Relaxed crystal structures

Li2NbH6 (P-62m), relaxed in r2SCAN:
{"group": "P-62m", "cell": {"a": 5.028, "c": 3.035}, "sites": [["Li", "2c", "1/3", "2/3", 0], ["Nb", "1b", 0, 0, 0.5], ["H", "3f", 0.2391, 0, 0], ["H", "3g", 0.6327, 0, 0.5]]}

LiCaH (P4/nmm), relaxed in r2SCAN:
{"group": "P4/nmm", "origin": 2, "cell": {"a": 3.822, "c": 8.641}, "sites": [["Li", "2c", 0.25, 0.25, 0.4331], ["Ca", "2c", 0.25, 0.25, 0.8545], ["H", "2a", 0.75, 0.25, 0]]}

K2NiH5 (P4/mmm), relaxed in r2SCAN:
{"group": "P4/mmm", "cell": {"a": 5.633, "c": 3.603}, "sites": [["K", "2e", 0, 0.5, 0.5], ["Ni", "1a", 0, 0, 0], ["H", "1b", 0, 0, 0.5], ["H", "4j", 0.1912, 0.1912, 0]]}

K2NiH5 (P4/mmm), relaxed in r2SCAN:
{"group": "P4/mmm", "cell": {"a": 5.64, "c": 7.699}, "sites": [["K", "4i", 0, 0.5, 0.2589], ["Ni", "1a", 0, 0, 0], ["Ni", "1d", 0.5, 0.5, 0.5], ["H", "4j", 0.188, 0.188, 0], ["H", "2g", 0, 0, 0.1942], ["H", "4k", 0.3096, 0.3096, 0.5]]}

Sr3Ni2H9 (I4/mmm), relaxed in r2SCAN:
{"group": "I4/mmm", "cell": {"a": 3.694, "c": 21.727}, "sites": [["Sr", "2b", 0, 0, 0.5], ["Sr", "4e", 0, 0, 0.3193], ["Ni", "4e", 0, 0, 0.0827], ["H", "2a", 0, 0, 0], ["H", "4e", 0, 0, 0.1562], ["H", "8g", 0, 0.5, 0.0812], ["H", "4d", 0, 0.5, 0.25]]}
